Relaxed surfaces of Bi2AgTe4 (R-3m)

Miller indices refer to the conventional cell with roughly a = 4.3 Å, c = 40.9 Å. A slab's termination, or an adsorbate's site, needn't be the most stable one. Unless it was free, the lattice is the bulk crystal's, which may come from another functional.

A (0001) slab (1 Ag, 2 Bi and 4 Te atoms), relaxed in RPBE:
7
Lattice="4.3336 0 0 -2.1668 3.753 0 0 0 25.3123" pbc="T T F"
Te 0 0 7.075
Bi 0 2.502 8.885
Te 2.167 1.251 11
Ag 0 0 12.656
Te 0 2.502 14.313
Bi 2.167 1.251 16.427
Te 0 0 18.237

A (0001) slab with O added as an adsorbate (3 Ag, 6 Bi, 1 O and 12 Te atoms), relaxed in RPBE with the first 15 atoms held:
22
Lattice="0 7.5061 0 -6.5004 3.753 0 0 0 25.3123" pbc="T T F"
Te 0 0 5.825
Te -2.167 3.753 5.825
Te -4.334 7.506 5.825
Bi -4.334 2.502 7.635
Bi 0 2.502 7.635
Bi -2.167 6.255 7.635
Te -2.167 1.251 9.75
Te -4.334 5.004 9.75
Te 0 5.004 9.75
Ag 0 0 11.406
Ag -2.167 3.753 11.406
Ag -4.334 7.506 11.406
Te -4.334 2.502 13.063
Te 0 2.502 13.063
Te -2.167 6.255 13.063
O 0 2.502 15.054
Bi -2.162 1.254 15.643
Bi -4.338 5.007 15.643
Bi 0 4.999 15.643
Te -2.218 3.783 17.416
Te 0 7.447 17.416
Te -4.282 7.536 17.416

A (0001) slab with O added as an adsorbate (3 Ag, 6 Bi, 1 O and 12 Te atoms), relaxed in RPBE with the first 15 atoms held:
22
Lattice="0 7.5061 0 -6.5004 3.753 0 0 0 25.3123" pbc="T T F"
Te 0 0 5.825
Te -2.167 3.753 5.825
Te -4.334 7.506 5.825
Bi -4.334 2.502 7.635
Bi 0 2.502 7.635
Bi -2.167 6.255 7.635
Te -2.167 1.251 9.75
Te -4.334 5.004 9.75
Te 0 5.004 9.75
Ag 0 0 11.406
Ag -2.167 3.753 11.406
Ag -4.334 7.506 11.406
Te -4.334 2.502 13.063
Te 0 2.502 13.063
Te -2.167 6.255 13.063
Bi -2.134 1.306 15.1
Bi -0.032 5.059 15.1
Bi -4.334 4.925 15.312
Te -2.087 3.685 16.985
Te -0.08 7.438 16.985
O -4.334 6.246 17.155
Te -4.334 8.192 17.251

A (0001) slab (3 Ag, 6 Bi and 12 Te atoms), relaxed in RPBE with the first 15 atoms held:
21
Lattice="0 7.5061 0 -6.5004 3.753 0 0 0 25.3123" pbc="T T F"
Te 0 0 5.825
Te -2.167 3.753 5.825
Te -4.334 7.506 5.825
Bi -4.334 2.502 7.635
Bi 0 2.502 7.635
Bi -2.167 6.255 7.635
Te -2.167 1.251 9.75
Te -4.334 5.004 9.75
Te 0 5.004 9.75
Ag 0 0 11.406
Ag -2.167 3.753 11.406
Ag -4.334 7.506 11.406
Te -4.334 2.502 13.063
Te 0 2.502 13.063
Te -2.167 6.255 13.063
Bi -4.334 4.99 15.186
Bi -0.002 5 15.181
Bi -2.165 8.753 15.181
Te -2.166 3.743 16.996
Te -4.334 7.493 16.983
Te 0 7.496 16.996
